Relaxed point defects in CsYSSe (P21/m)

Each is one defect in a periodic cell, named by the atoms that it adds and removes. Nearby atoms may have rearranged, and its site needn't be the most stable one. Unless it was free, the lattice is the bulk crystal's, which may come from another functional.

Se in place of one Y atom (Cs12S12Se13Y11, charge -3), relaxed in r2SCAN:
48
Lattice="-4.8086 0 -8.2068 0 -12.4998 0 -9.6298 0 8.2134" pbc="T T T"
S -5.42 -7.238 -6.721
S -5.409 -3.092 -6.746
S -5.752 -11.316 -6.563
Cs -4.212 -9.38 -4.229
Cs -4.267 -5.167 -4.168
Cs -4.171 -0.934 -4.242
Cs -7.722 -11.438 -3.984
Cs -7.682 -7.325 -4.045
Cs -7.676 -3.031 -4.039
Se -10 -11.425 -1.563
Se -3.014 -11.415 -1.55
Se -10.185 -7.277 -1.59
Se -3.054 -7.228 -1.556
Se -10.192 -3.091 -1.582
Se -3.048 -3.113 -1.553
S -6.602 -5.182 -1.464
S -6.555 -9.331 -1.408
S -6.545 -1.023 -1.404
Se -13.144 -0.343 -0.511
Y -5.445 -11.423 0.03
Y -1.695 -9.36 0.03
Y -12.701 -7.396 -0.026
Y -5.465 -7.266 0.018
Y -8.943 -5.194 0.004
Y -1.721 -5.167 -0.009
Y -5.435 -3.089 0.011
Y -12.673 -3.023 -0.012
Y -9.007 -9.393 0.052
Y -8.977 -0.974 0.068
Y -1.616 -0.903 0.054
Se -11.458 -5.232 1.439
S -7.762 -11.421 1.507
S -7.797 -7.227 1.47
S -7.764 -3.152 1.453
Se -4.266 -9.305 1.611
Se -11.324 -9.24 1.63
Se -4.161 -5.175 1.616
Se -4.213 -1.029 1.601
Se -11.128 -1.221 1.835
Cs -10.164 -3.573 3.992
Cs -6.662 -5.198 4.091
Cs -10.141 -11.351 4.154
Cs -6.75 -9.418 4.205
Cs -10.15 -7.214 4.158
Cs -6.773 -0.961 4.184
S -9.528 -1.526 6.22
S -9.179 -9.159 6.668
S -8.991 -5.209 6.823

Se in place of one Y atom (Cs12S12Se13Y11, charge -5), relaxed in r2SCAN:
48
Lattice="-4.8086 0 -8.2068 0 -12.4998 0 -9.6298 0 8.2134" pbc="T T T"
S -5.344 -7.31 -6.752
S -5.346 -3.108 -6.742
S -6.086 -11.458 -6.188
Cs -4.177 -9.467 -4.254
Cs -4.223 -5.22 -4.185
Cs -4.192 -0.967 -4.235
Cs -7.608 -7.413 -4.103
Cs -7.612 -3.025 -4.098
Cs -8.02 -11.477 -3.784
Se -10.093 -7.301 -1.623
Se -10.102 -3.107 -1.622
Se -3.095 -11.461 -1.543
Se -3.019 -7.289 -1.541
S -6.552 -5.211 -1.483
Se -3.032 -3.138 -1.545
Se -10.191 -11.449 -1.363
S -6.575 -9.375 -1.395
S -6.579 -1.053 -1.389
Y -12.653 -7.372 -0.086
Y -12.663 -3.043 -0.079
Y -1.369 -9.615 -0.015
Y -5.413 -7.328 0.013
Y -8.894 -5.204 -0.025
Y -1.685 -5.206 -0.029
Y -5.414 -3.098 0.02
Y -1.375 -0.808 -0.015
Y -5.43 -11.462 0.079
Y -9.004 -9.415 0.103
Y -9.013 -0.996 0.101
Se -11.398 -5.208 1.343
S -7.784 -11.46 1.538
S -7.76 -7.226 1.467
S -7.767 -3.181 1.469
Se -4.265 -9.34 1.607
Se -4.137 -5.216 1.634
Se -4.268 -1.083 1.615
Se -11.266 -9.196 1.685
Se -11.283 -1.207 1.671
Cs -10.281 -6.977 4.027
Cs -10.295 -3.43 4.01
Cs -6.729 -5.201 4.13
Cs -6.73 -9.457 4.198
Cs -6.738 -0.949 4.218
Cs -10.094 -11.466 4.319
S -9.107 -8.695 6.314
S -9.133 -1.739 6.313
S -8.995 -5.209 6.833
Se -9.064 -11.46 7.687

Se in place of one Y atom (Cs12S12Se13Y11, charge -2, atomic moments summing to 0.6 μB), loosely relaxed in r2SCAN:
48
Lattice="-4.8086 0 -8.2068 0 -12.4998 0 -9.6298 0 8.2134" pbc="T T T"
S -5.425 -7.269 -6.742
S -5.451 -3.151 -6.729
S -5.707 -11.382 -6.643
Cs -4.211 -9.393 -4.244
Cs -4.29 -5.207 -4.158
Cs -4.227 -0.993 -4.206
Cs -7.701 -7.324 -4.057
Cs -7.699 -11.416 -4.02
Cs -7.732 -3.071 -4.035
Se -10.033 -11.452 -1.607
Se -3.005 -11.452 -1.579
Se -10.203 -7.259 -1.591
Se -3.055 -7.248 -1.572
Se -10.243 -3.089 -1.555
Se -3.023 -3.12 -1.556
S -6.61 -5.183 -1.457
S -6.563 -9.344 -1.433
S -6.539 -1.035 -1.445
Y -5.439 -11.419 -0.001
Y -9.018 -9.394 0.021
Y -1.695 -9.352 -0.037
Y -12.696 -7.396 -0.024
Y -5.478 -7.286 0.005
Y -8.955 -5.193 0.01
Y -1.738 -5.21 0.001
Y -12.7 -3.109 0.043
Y -5.452 -3.106 0
Y -8.926 -0.965 -0.02
Se -13.102 -0.278 -0.014
Y -1.699 -0.993 0.064
S -7.803 -7.24 1.45
S -7.789 -3.124 1.442
S -7.768 -11.429 1.464
Se -11.448 -5.211 1.504
Se -4.231 -9.335 1.578
Se -11.324 -9.236 1.614
Se -4.188 -5.191 1.59
Se -4.206 -1.039 1.581
Se -11.167 -1.173 1.764
Cs -10.132 -11.304 4.125
Cs -10.139 -7.171 4.14
Cs -6.688 -5.193 4.078
Cs -10.151 -3.392 4.107
Cs -6.704 -0.971 4.088
Cs -6.732 -9.399 4.164
S -9.292 -1.288 6.382
S -9.16 -9.167 6.653
S -9.001 -5.191 6.821

Se in place of one Y atom (Cs12S12Se13Y11, charge -4, atomic moments summing to 0.6 μB), relaxed in r2SCAN:
48
Lattice="-4.8086 0 -8.2068 0 -12.4998 0 -9.6298 0 8.2134" pbc="T T T"
S -5.36 -7.303 -6.768
S -5.359 -3.116 -6.768
S -6.161 -11.467 -6.243
Cs -4.185 -9.468 -4.293
Cs -4.189 -0.965 -4.278
Cs -4.213 -5.217 -4.202
Cs -7.626 -7.382 -4.097
Cs -7.624 -3.037 -4.095
Cs -7.976 -11.457 -3.758
Se -3.059 -11.459 -1.585
Se -10.118 -7.302 -1.621
Se -3.011 -7.292 -1.577
Se -10.119 -3.115 -1.619
Se -3.016 -3.131 -1.572
S -6.561 -5.211 -1.491
Se -10.239 -11.457 -1.401
S -6.572 -9.374 -1.405
S -6.574 -1.046 -1.407
Y -12.648 -7.386 -0.077
Y -12.651 -3.032 -0.073
Y -5.425 -11.461 0.043
Y -1.504 -9.532 -0.017
Y -5.414 -7.311 -0.01
Y -8.909 -5.208 -0.019
Y -1.691 -5.211 -0.041
Y -5.419 -3.107 -0.008
Y -1.502 -0.889 -0.019
Se -13.919 -11.455 0.062
Y -9.014 -9.418 0.08
Y -9.016 -0.999 0.08
S -7.752 -7.239 1.447
Se -11.412 -5.209 1.378
S -7.756 -3.177 1.449
S -7.768 -11.458 1.508
Se -4.225 -9.338 1.57
Se -4.137 -5.207 1.604
Se -4.228 -1.083 1.57
Se -11.253 -9.188 1.686
Se -11.258 -1.226 1.68
Cs -6.708 -9.414 4.141
Cs -10.209 -7.008 4.054
Cs -6.69 -5.206 4.099
Cs -10.211 -3.41 4.05
Cs -6.706 -1.002 4.148
Cs -10.06 -11.466 4.306
S -9.114 -8.864 6.385
S -9.122 -1.562 6.381
S -8.979 -5.21 6.814

Cs in place of one S atom (Cs13S11Se12Y12, charge +3), relaxed in r2SCAN:
48
Lattice="-4.8086 0 -8.2068 0 -12.4998 0 -9.6298 0 8.2134" pbc="T T T"
S -5.374 -11.457 -6.731
S -5.428 -7.28 -6.705
S -5.429 -3.133 -6.704
Cs -4.239 -9.346 -4.167
Cs -4.242 -1.074 -4.167
Cs -7.67 -11.457 -4.072
Cs -7.713 -7.284 -4.079
Cs -4.289 -5.208 -4.057
Cs -7.713 -3.128 -4.079
Se -2.772 -11.459 -1.656
Se -10.354 -7.034 -1.671
Se -10.356 -3.372 -1.671
Se -10.131 -11.457 -1.492
Se -3.041 -7.329 -1.49
Se -3.04 -3.088 -1.491
S -6.648 -5.206 -1.376
S -6.685 -9.49 -1.316
S -6.686 -0.926 -1.307
Y -5.033 -11.459 -0.316
Y -9.197 -8.997 -0.322
Y -9.197 -1.414 -0.315
Y -5.484 -7.306 0.015
Y -5.479 -3.109 0.019
Y -12.66 -11.457 0.055
Y -1.681 -9.337 0.079
Y -12.755 -7.228 0.069
Y -8.954 -5.209 0.094
Y -1.818 -5.207 0.052
Y -12.758 -3.185 0.069
Y -1.68 -1.08 0.078
S -7.901 -7.402 1.419
S -7.9 -3.018 1.419
Cs -7.789 -11.444 1.544
Se -4.293 -9.477 1.563
Se -11.267 -9.396 1.554
Se -11.421 -5.205 1.62
Se -4.277 -5.209 1.609
Se -11.269 -1.017 1.557
Se -4.287 -0.939 1.565
Cs -6.899 -5.207 3.919
Cs -10.214 -7.287 4.224
Cs -10.212 -3.122 4.226
Cs -10.115 -11.456 4.345
Cs -6.646 -9.202 4.268
Cs -6.647 -1.203 4.256
S -8.979 -9.36 6.839
S -9.076 -5.208 6.835
S -8.978 -1.056 6.837

Cs in place of one Se atom (Cs13S12Se11Y12, charge +3), relaxed in r2SCAN:
48
Lattice="-4.8086 0 -8.2068 0 -12.4998 0 -9.6298 0 8.2134" pbc="T T T"
S -5.553 -11.456 -6.887
S -5.32 -7.085 -6.686
S -5.322 -3.339 -6.693
Cs -4.412 -9.245 -4.343
Cs -4.416 -1.184 -4.349
Cs -7.786 -7.267 -4.068
Cs -4.15 -5.209 -4.051
Cs -7.787 -3.151 -4.066
Cs -7.804 -11.458 -4.036
Se -10.29 -11.461 -1.585
Cs -3.206 -11.471 -1.595
Se -2.964 -7.466 -1.585
Se -10.226 -7.277 -1.611
Se -10.227 -3.144 -1.613
Se -2.961 -2.953 -1.576
S -6.566 -5.209 -1.485
S -6.576 -9.499 -1.415
S -6.574 -0.922 -1.413
Y -12.733 -11.462 -0.064
Y -12.619 -7.231 -0.075
Y -1.765 -5.215 -0.094
Y -12.617 -3.189 -0.075
Y -9.077 -9.333 -0.032
Y -5.481 -7.312 -0.043
Y -8.922 -5.209 -0.02
Y -5.481 -3.106 -0.04
Y -9.079 -1.088 -0.032
Y -5.921 -11.459 0.33
Y -1.547 -9.048 0.269
Y -1.547 -1.369 0.277
Se -4.147 -9.479 1.43
S -7.814 -7.322 1.377
S -7.815 -3.094 1.38
Se -4.15 -0.942 1.439
Se -11.504 -9.371 1.535
Se -11.388 -5.211 1.515
Se -4.177 -5.21 1.467
Se -11.504 -1.05 1.538
S -8.115 -11.459 1.567
Cs -10.152 -11.459 4.037
Cs -6.696 -5.212 3.974
Cs -6.701 -9.336 4.067
Cs -10.107 -7.288 4.082
Cs -10.109 -3.131 4.084
Cs -6.705 -1.086 4.069
S -9.036 -5.211 6.713
S -9.135 -9.373 6.772
S -9.139 -1.052 6.773

Cs in place of one Y atom (Cs13S12Se12Y11, charge -2), relaxed in r2SCAN:
48
Lattice="-4.8086 0 -8.2068 0 -12.4998 0 -9.6298 0 8.2134" pbc="T T T"
S -5.776 -11.461 -6.719
S -5.456 -7.294 -6.729
S -5.455 -3.125 -6.726
Cs -4.238 -9.393 -4.228
Cs -4.31 -5.213 -4.177
Cs -4.238 -1.035 -4.227
Cs -7.623 -11.459 -4.088
Cs -7.733 -7.343 -4.041
Cs -7.731 -3.076 -4.041
Se -9.827 -11.458 -1.687
Se -3.076 -11.463 -1.614
Se -10.224 -7.3 -1.574
Se -3.079 -7.244 -1.568
Se -3.08 -3.175 -1.573
Se -10.223 -3.124 -1.571
S -6.636 -5.21 -1.465
S -6.555 -9.345 -1.43
S -6.554 -1.079 -1.432
Cs -12.66 -11.46 -0.108
Y -5.477 -11.461 -0.001
Y -8.939 -9.373 0.035
Y -1.788 -9.371 -0.021
Y -12.71 -7.317 0.002
Y -5.48 -7.28 0.002
Y -8.973 -5.214 0.013
Y -1.757 -5.207 0.023
Y -12.715 -3.103 0.003
Y -5.477 -3.141 0.002
Y -1.784 -1.054 -0.022
Y -8.938 -1.046 0.034
S -7.793 -11.458 1.489
S -7.789 -7.245 1.461
Se -11.459 -5.209 1.502
S -7.79 -3.176 1.458
Se -4.266 -9.349 1.582
Se -4.191 -5.211 1.609
Se -4.263 -1.071 1.581
Se -11.22 -9.109 1.72
Se -11.22 -1.314 1.714
Cs -6.755 -9.395 4.125
Cs -6.691 -5.212 4.088
Cs -6.753 -1.025 4.125
Cs -10.148 -11.462 4.165
Cs -10.143 -7.059 4.163
Cs -10.142 -3.358 4.159
S -9.265 -9.023 6.608
S -9.262 -1.398 6.6
S -9.016 -5.212 6.848

Cs in place of one Y atom (Cs13S12Se12Y11, charge -1, atomic moments summing to 0.6 μB), relaxed in r2SCAN:
48
Lattice="-4.8086 0 -8.2068 0 -12.4998 0 -9.6298 0 8.2134" pbc="T T T"
S -5.795 -11.462 -6.701
S -5.45 -7.286 -6.748
S -5.448 -3.13 -6.745
Cs -4.277 -9.377 -4.205
Cs -4.314 -5.212 -4.172
Cs -4.271 -1.046 -4.202
Cs -7.669 -11.455 -4.088
Cs -7.739 -7.335 -4.055
Cs -7.738 -3.076 -4.054
Se -9.875 -11.458 -1.666
Se -3.075 -11.458 -1.61
Se -10.235 -7.288 -1.58
Se -3.066 -7.251 -1.577
Se -3.068 -3.167 -1.576
Se -10.233 -3.129 -1.579
S -6.624 -5.209 -1.469
S -6.555 -9.345 -1.447
S -6.556 -1.072 -1.445
Y -12.763 -7.294 -0.059
Y -5.477 -11.458 -0.001
Y -8.896 -9.36 -0.008
Y -1.797 -9.373 -0.008
Y -5.469 -7.281 -0.005
Y -8.946 -5.211 -0.015
Y -1.785 -5.208 0.028
Y -12.752 -3.13 -0.047
Y -5.467 -3.136 -0.005
Y -8.899 -1.061 -0.003
Y -1.797 -1.048 -0.008
Cs -12.614 -11.472 0.081
S -7.794 -7.252 1.447
S -7.792 -3.169 1.445
S -7.822 -11.456 1.477
Se -11.43 -5.214 1.534
Se -4.266 -9.355 1.574
Se -4.196 -5.209 1.597
Se -4.268 -1.06 1.574
Se -11.226 -8.983 1.704
Se -11.211 -1.449 1.718
Cs -6.731 -9.404 4.113
Cs -6.681 -5.21 4.06
Cs -6.741 -1.02 4.111
Cs -10.159 -11.45 4.178
Cs -10.112 -7.089 4.214
Cs -10.114 -3.364 4.22
S -9.224 -9.101 6.634
S -9.229 -1.327 6.623
S -9.035 -5.209 6.816

Y in place of one S atom (Cs12S11Se12Y13, charge +1, atomic moments summing to 1.5 μB), loosely relaxed in r2SCAN:
48
Lattice="-4.8086 0 -8.2068 0 -12.4998 0 -9.6298 0 8.2134" pbc="T T T"
S -5.401 -11.458 -6.694
S -5.373 -7.287 -6.739
S -5.372 -3.13 -6.74
Cs -7.724 -11.455 -4.058
Cs -4.224 -9.374 -4.139
Cs -7.693 -7.249 -4.117
Cs -4.211 -5.212 -4.133
Cs -7.688 -3.167 -4.12
Cs -4.222 -1.048 -4.139
Se -10.332 -7.12 -1.713
Se -10.323 -3.291 -1.709
Se -2.93 -7.314 -1.561
Se -2.928 -3.107 -1.56
S -6.502 -9.35 -1.513
S -6.568 -5.208 -1.486
S -6.497 -1.075 -1.524
Se -3.085 -11.46 -1.427
Se -10.095 -11.452 -1.331
Y -8.872 -8.99 -0.326
Y -8.872 -1.411 -0.333
Y -5.393 -3.152 -0.052
Y -12.762 -11.452 0.042
Y -5.504 -11.466 0.006
Y -12.672 -7.265 0
Y -5.391 -7.264 -0.049
Y -8.927 -5.205 -0.032
Y -1.699 -5.208 0.009
Y -12.67 -3.157 -0.001
Y -1.756 -9.357 0.093
Y -1.753 -1.062 0.09
S -7.772 -7.251 1.378
S -7.777 -3.148 1.374
Se -11.327 -9.374 1.533
Se -4.167 -5.208 1.533
Se -11.312 -1.047 1.54
Y -9.339 -11.464 1.563
Se -4.244 -9.373 1.587
Se -11.365 -5.204 1.565
Se -4.236 -1.048 1.586
Cs -6.743 -5.199 3.917
Cs -6.681 -9.378 4.088
Cs -10.07 -7.294 4.141
Cs -6.649 -1.038 4.103
Cs -10.071 -3.125 4.151
Cs -10.379 -11.449 4.629
S -9.014 -9.378 6.819
S -9.005 -5.209 6.774
S -9.007 -1.037 6.822

Y in place of one S atom (Cs12S11Se12Y13, charge +3, atomic moments summing to 1.1 μB), relaxed in r2SCAN:
48
Lattice="-4.8086 0 -8.2068 0 -12.4998 0 -9.6298 0 8.2134" pbc="T T T"
S -5.41 -11.459 -6.682
S -5.357 -7.28 -6.723
S -5.357 -3.131 -6.719
Cs -4.235 -9.355 -4.104
Cs -7.667 -7.239 -4.102
Cs -4.215 -5.211 -4.097
Cs -7.666 -3.174 -4.102
Cs -4.234 -1.065 -4.104
Cs -7.709 -11.458 -4.032
Se -10.327 -7.14 -1.7
Se -10.321 -3.277 -1.687
Se -3.003 -11.459 -1.452
S -6.496 -9.384 -1.451
Se -2.938 -7.31 -1.526
Se -2.938 -3.107 -1.53
S -6.573 -5.208 -1.436
S -6.501 -1.038 -1.448
Se -10.043 -11.455 -1.246
Y -8.835 -8.931 -0.336
Y -8.84 -1.477 -0.326
Y -12.867 -11.458 0.034
Y -5.341 -11.46 -0.024
Y -5.375 -7.251 -0.01
Y -12.704 -7.202 0.006
Y -8.921 -5.215 -0.004
Y -1.729 -5.206 0.045
Y -12.706 -3.212 0.011
Y -5.371 -3.165 -0.012
Y -1.76 -9.319 0.126
Y -1.761 -1.099 0.125
S -7.784 -7.27 1.416
S -7.784 -3.154 1.406
Y -9.673 -11.451 1.511
Se -4.237 -9.388 1.617
Se -11.305 -9.332 1.59
Se -11.37 -5.206 1.572
Se -4.166 -5.208 1.577
Se -11.302 -1.08 1.59
Se -4.236 -1.028 1.617
Cs -6.732 -5.205 3.938
Cs -6.674 -9.376 4.098
Cs -6.668 -1.041 4.102
Cs -10.101 -7.244 4.196
Cs -10.101 -3.167 4.197
Cs -10.268 -11.458 4.695
S -9.015 -5.207 6.785
S -8.988 -9.372 6.855
S -8.988 -1.045 6.855

Y in place of one S atom (Cs12S11Se12Y13, charge +5), loosely relaxed in r2SCAN:
48
Lattice="-4.8086 0 -8.2068 0 -12.4998 0 -9.6298 0 8.2134" pbc="T T T"
S -5.268 -11.458 -6.689
S -5.377 -7.256 -6.69
S -5.378 -3.162 -6.692
Cs -4.066 -9.353 -4.194
Cs -4.053 -1.071 -4.203
Cs -7.621 -7.251 -4.039
Cs -4.224 -5.211 -4.035
Cs -7.624 -3.17 -4.043
Cs -7.467 -11.464 -3.944
Se -10.513 -6.942 -1.883
Se -10.512 -3.467 -1.883
Se -10.152 -11.455 -1.645
Se -2.819 -11.461 -1.545
Se -3.072 -7.36 -1.441
S -6.59 -5.208 -1.366
Se -3.073 -3.06 -1.439
S -6.862 -9.743 -0.746
S -6.866 -0.67 -0.724
Y -9.264 -8.673 -0.446
Y -9.259 -1.748 -0.429
Y -12.649 -11.454 0.05
Y -12.815 -7.145 -0.009
Y -8.989 -5.208 -0.026
Y -12.82 -3.278 -0.018
Y -4.9 -11.456 0.105
Y -1.643 -9.328 0.136
Y -5.449 -7.259 0.133
Y -1.862 -5.211 0.088
Y -5.448 -3.161 0.138
Y -1.64 -1.09 0.134
Y -8.678 -11.451 0.586
S -7.963 -7.244 1.346
S -7.962 -3.181 1.354
Se -10.877 -9.604 1.553
Se -11.43 -5.204 1.556
Se -10.857 -0.787 1.569
Se -4.113 -9.367 1.724
Se -4.272 -5.211 1.696
Se -4.109 -1.048 1.724
Cs -7.041 -5.211 3.808
Cs -6.756 -9.292 3.999
Cs -6.761 -1.117 3.998
Cs -10.253 -7.297 4.217
Cs -10.247 -3.114 4.22
Cs -10.02 -11.443 4.507
S -9.177 -5.214 6.787
S -8.904 -9.357 6.907
S -8.898 -1.059 6.905

Y in place of one S atom (Cs12S11Se12Y13, charge -1, atomic moments summing to 1.2 μB), relaxed in r2SCAN:
48
Lattice="-4.8086 0 -8.2068 0 -12.4998 0 -9.6298 0 8.2134" pbc="T T T"
S -5.465 -11.457 -6.77
S -5.493 -7.308 -6.764
S -5.488 -3.114 -6.766
Cs -4.283 -9.36 -4.217
Cs -4.273 -1.063 -4.222
Cs -7.777 -11.438 -4.092
Cs -7.865 -7.272 -4.133
Cs -4.385 -5.209 -4.132
Cs -7.877 -3.131 -4.14
Se -2.863 -11.453 -1.746
S -6.678 -9.256 -1.655
S -6.677 -1.164 -1.662
Se -3.05 -7.292 -1.573
Se -3.052 -3.111 -1.577
Se -10.224 -11.459 -1.547
Se -10.236 -7.242 -1.467
S -6.69 -5.205 -1.493
Se -10.23 -3.17 -1.482
Y -5.452 -11.477 -0.641
Y -5.552 -7.279 -0.074
Y -5.554 -3.132 -0.07
Y -12.691 -11.46 -0.004
Y -8.91 -9.397 0.022
Y -1.778 -9.395 -0.029
Y -12.716 -7.291 0.049
Y -1.804 -5.204 -0.005
Y -12.715 -3.123 0.047
Y -8.913 -1.035 0.024
Y -1.786 -1.021 -0.021
Y -8.98 -5.201 0.079
Se -4.384 -9.484 1.443
Se -4.385 -0.927 1.44
S -7.805 -7.281 1.485
Se -4.282 -5.208 1.515
S -7.815 -3.139 1.503
Se -11.413 -9.399 1.565
Se -11.473 -5.218 1.642
Se -11.415 -1.025 1.566
Y -6.421 -11.446 2.134
Cs -10.077 -11.458 4.118
Cs -6.734 -5.216 4.093
Cs -10.185 -7.336 4.161
Cs -10.192 -3.097 4.166
Cs -6.698 -9.086 4.336
Cs -6.729 -1.319 4.344
S -9.045 -9.359 6.799
S -9.038 -5.206 6.8
S -9.048 -1.054 6.801

Y in place of one S atom (Cs12S11Se12Y13, charge -3, atomic moments summing to 1.2 μB), relaxed in r2SCAN:
48
Lattice="-4.8086 0 -8.2068 0 -12.4998 0 -9.6298 0 8.2134" pbc="T T T"
S -5.43 -11.463 -6.771
S -5.421 -7.285 -6.781
S -5.437 -3.143 -6.771
Cs -4.305 -9.392 -4.181
Cs -4.292 -5.211 -4.166
Cs -4.328 -1.042 -4.168
Cs -7.847 -11.458 -4.112
Cs -7.758 -7.264 -4.098
Cs -7.784 -3.136 -4.08
Se -10.274 -11.461 -1.613
Se -2.994 -11.454 -1.607
S -6.613 -9.321 -1.561
Se -2.995 -7.288 -1.626
Se -10.221 -7.217 -1.562
Se -2.998 -3.12 -1.617
S -6.607 -5.204 -1.512
Se -10.238 -3.178 -1.547
S -6.624 -1.077 -1.542
Y -12.679 -11.464 -0.05
Y -5.505 -11.455 -0.109
Y -5.497 -3.106 -0.051
Y -8.961 -9.375 -0.012
Y -1.777 -9.383 -0.009
Y -12.677 -7.308 -0.012
Y -5.494 -7.308 -0.05
Y -8.931 -5.206 0.02
Y -1.747 -5.213 -0.032
Y -12.686 -3.111 -0.01
Y -8.966 -1.034 0.013
Y -1.772 -1.033 -0.005
S -7.782 -3.175 1.445
Se -4.191 -9.328 1.533
S -7.783 -7.241 1.454
Se -4.206 -5.202 1.522
Se -4.21 -1.08 1.539
Se -11.477 -9.393 1.566
Se -11.431 -5.215 1.582
Se -11.499 -1.044 1.572
Y -7.701 -11.45 2.245
Cs -6.709 -5.211 4.021
Cs -10.099 -7.346 4.083
Cs -10.096 -3.062 4.087
Cs -10.305 -11.475 4.214
Cs -6.557 -9.146 4.196
Cs -6.588 -1.271 4.19
S -9.031 -9.359 6.742
S -9.026 -5.204 6.743
S -9.048 -1.061 6.737

Y in place of one S atom (Cs12S11Se12Y13, charge +2, atomic moments summing to 0.9 μB), relaxed in r2SCAN:
48
Lattice="-4.8086 0 -8.2068 0 -12.4998 0 -9.6298 0 8.2134" pbc="T T T"
S -5.389 -11.458 -6.679
S -5.36 -7.281 -6.717
S -5.361 -3.132 -6.715
Cs -4.222 -9.369 -4.108
Cs -7.678 -7.241 -4.105
Cs -4.207 -5.211 -4.1
Cs -7.68 -3.173 -4.104
Cs -4.219 -1.051 -4.108
Cs -7.727 -11.457 -4.039
Se -10.329 -7.135 -1.692
Se -10.324 -3.282 -1.681
S -6.493 -9.367 -1.484
Se -2.929 -7.315 -1.531
S -6.567 -5.209 -1.453
Se -2.927 -3.104 -1.533
S -6.491 -1.053 -1.486
Se -3.078 -11.458 -1.39
Se -10.102 -11.456 -1.287
Y -8.844 -8.983 -0.352
Y -8.843 -1.427 -0.35
Y -12.796 -11.457 0.024
Y -5.46 -11.459 0.037
Y -5.382 -7.259 -0.02
Y -12.687 -7.229 0.017
Y -8.922 -5.21 -0.012
Y -1.717 -5.208 0.041
Y -12.689 -3.186 0.02
Y -5.379 -3.158 -0.022
Y -1.762 -9.344 0.131
Y -1.762 -1.073 0.131
S -7.784 -7.273 1.389
S -7.784 -3.145 1.38
Y -9.511 -11.459 1.602
Se -11.283 -9.354 1.587
Se -4.243 -9.372 1.619
Se -11.365 -5.207 1.582
Se -4.164 -5.208 1.563
Se -11.286 -1.062 1.586
Se -4.242 -1.044 1.618
Cs -6.733 -5.201 3.926
Cs -6.682 -9.381 4.113
Cs -6.674 -1.034 4.118
Cs -10.073 -7.264 4.188
Cs -10.071 -3.145 4.187
Cs -10.368 -11.455 4.703
S -9.005 -5.209 6.799
S -9 -9.372 6.861
S -9.001 -1.045 6.861

Y in place of one S atom (Cs12S11Se12Y13, charge +4, atomic moments summing to 0.4 μB), relaxed in r2SCAN:
48
Lattice="-4.8086 0 -8.2068 0 -12.4998 0 -9.6298 0 8.2134" pbc="T T T"
S -5.423 -11.459 -6.675
S -5.353 -7.278 -6.725
S -5.352 -3.134 -6.723
Cs -7.706 -11.457 -4.051
Cs -4.242 -9.35 -4.091
Cs -7.654 -7.228 -4.118
Cs -4.217 -5.21 -4.092
Cs -7.651 -3.185 -4.12
Cs -4.237 -1.069 -4.093
Se -10.305 -7.131 -1.703
Se -10.3 -3.285 -1.693
Se -2.974 -11.459 -1.468
Se -2.942 -7.308 -1.521
Se -2.941 -3.109 -1.526
S -6.518 -9.389 -1.438
S -6.585 -5.208 -1.416
S -6.515 -1.033 -1.443
Se -9.999 -11.453 -1.212
Y -8.836 -8.887 -0.363
Y -8.834 -1.518 -0.363
Y -12.928 -11.457 0.036
Y -5.293 -11.461 -0.044
Y -12.725 -7.182 0.011
Y -5.365 -7.248 -0.009
Y -8.913 -5.213 0.021
Y -12.728 -3.233 0.013
Y -5.359 -3.168 -0.011
Y -1.766 -9.311 0.125
Y -1.742 -5.207 0.051
Y -1.767 -1.107 0.123
S -7.8 -7.302 1.424
S -7.8 -3.117 1.412
Y -9.783 -11.459 1.465
Se -4.24 -9.39 1.609
Se -11.285 -9.328 1.61
Se -11.367 -5.206 1.57
Se -4.174 -5.209 1.579
Se -11.284 -1.09 1.606
Se -4.239 -1.026 1.61
Cs -6.732 -5.204 3.928
Cs -6.667 -9.379 4.089
Cs -6.663 -1.035 4.09
Cs -10.109 -7.235 4.215
Cs -10.11 -3.175 4.218
Cs -10.217 -11.453 4.692
S -9.014 -5.209 6.782
S -8.969 -9.365 6.865
S -8.97 -1.052 6.864

Y in place of one S atom (Cs12S11Se12Y13, charge -2, atomic moments summing to 0.5 μB), loosely relaxed in r2SCAN:
48
Lattice="-4.8086 0 -8.2068 0 -12.4998 0 -9.6298 0 8.2134" pbc="T T T"
S -5.458 -11.463 -6.766
S -5.496 -7.299 -6.759
S -5.486 -3.117 -6.755
Cs -4.285 -9.371 -4.205
Cs -4.28 -1.048 -4.198
Cs -7.781 -11.437 -4.093
Cs -7.867 -7.269 -4.129
Cs -4.383 -5.204 -4.132
Cs -7.904 -3.136 -4.149
Se -2.853 -11.455 -1.74
S -6.693 -9.257 -1.663
S -6.696 -1.184 -1.699
Se -3.042 -7.283 -1.585
Se -3.052 -3.119 -1.575
Se -10.21 -11.47 -1.526
Se -10.245 -7.238 -1.453
S -6.687 -5.199 -1.487
Se -10.24 -3.176 -1.495
Y -5.463 -11.491 -0.648
Y -5.549 -7.296 -0.076
Y -5.562 -3.1 -0.06
Y -12.693 -11.457 -0.005
Y -8.921 -9.39 0.029
Y -1.784 -9.4 -0.027
Y -1.8 -5.203 -0.004
Y -12.722 -3.132 0.048
Y -8.928 -1.061 -0.005
Y -1.796 -1.016 -0.017
Y -12.724 -7.298 0.052
Y -8.98 -5.206 0.076
Se -4.355 -9.471 1.444
S -7.789 -7.282 1.495
Se -4.285 -5.206 1.511
S -7.828 -3.149 1.511
Se -4.389 -0.9 1.45
Se -11.429 -9.401 1.577
Se -11.476 -5.219 1.646
Se -11.409 -1.033 1.567
Y -6.403 -11.376 2.125
Cs -10.048 -11.461 4.121
Cs -6.739 -5.226 4.091
Cs -10.168 -7.349 4.154
Cs -10.183 -3.11 4.171
Cs -6.738 -1.294 4.309
Cs -6.655 -9.097 4.351
S -9.033 -9.359 6.793
S -9.04 -5.207 6.781
S -9.047 -1.06 6.798
